Relaxed crystal structures

Rh2SnSi (Pmmn), relaxed in r2SCAN:
{"group": "Pmmn", "origin": 2, "cell": {"a": 3.659, "b": 5.664, "c": 6.35}, "sites": [["Rh", "4e", 0.25, 0.0021, 0.1935], ["Sn", "2a", 0.25, 0.25, 0.5703], ["Si", "2b", 0.25, 0.75, 0.8933]]}

Rh2InSi (Pmmn), relaxed in r2SCAN:
{"group": "Pmmn", "origin": 2, "cell": {"a": 3.516, "b": 5.739, "c": 6.514}, "sites": [["Rh", "4e", 0.25, 0.5008, 0.1885], ["In", "2a", 0.25, 0.25, 0.5555], ["Si", "2b", 0.25, 0.75, 0.8934]]}

Pt2InGa (Pmmn), relaxed in r2SCAN:
{"group": "Pmmn", "origin": 2, "cell": {"a": 3.954, "b": 5.567, "c": 6.676}, "sites": [["Pt", "4e", 0.25, 0.5007, 0.2183], ["In", "2a", 0.25, 0.25, 0.5775], ["Ga", "2b", 0.25, 0.75, 0.8972]]}

Pt2InGa (P21/m), relaxed in r2SCAN:
{"group": "P2_1/m", "cell": {"a": 3.912, "b": 5.563, "c": 6.736, "beta": 93.3}, "sites": [["Pt", "4f", 0.2168, 0.5013, 0.2172], ["In", "2e", 0.2632, 0.25, 0.5727], ["Ga", "2e", 0.2976, 0.75, 0.9044]]}

Au2InGa (Pmmn), relaxed in r2SCAN:
{"group": "Pmmn", "origin": 2, "cell": {"a": 4.03, "b": 5.75, "c": 7.054}, "sites": [["Au", "4e", 0.25, 0.4971, 0.2267], ["In", "2a", 0.25, 0.25, 0.5787], ["Ga", "2b", 0.25, 0.75, 0.9147]]}
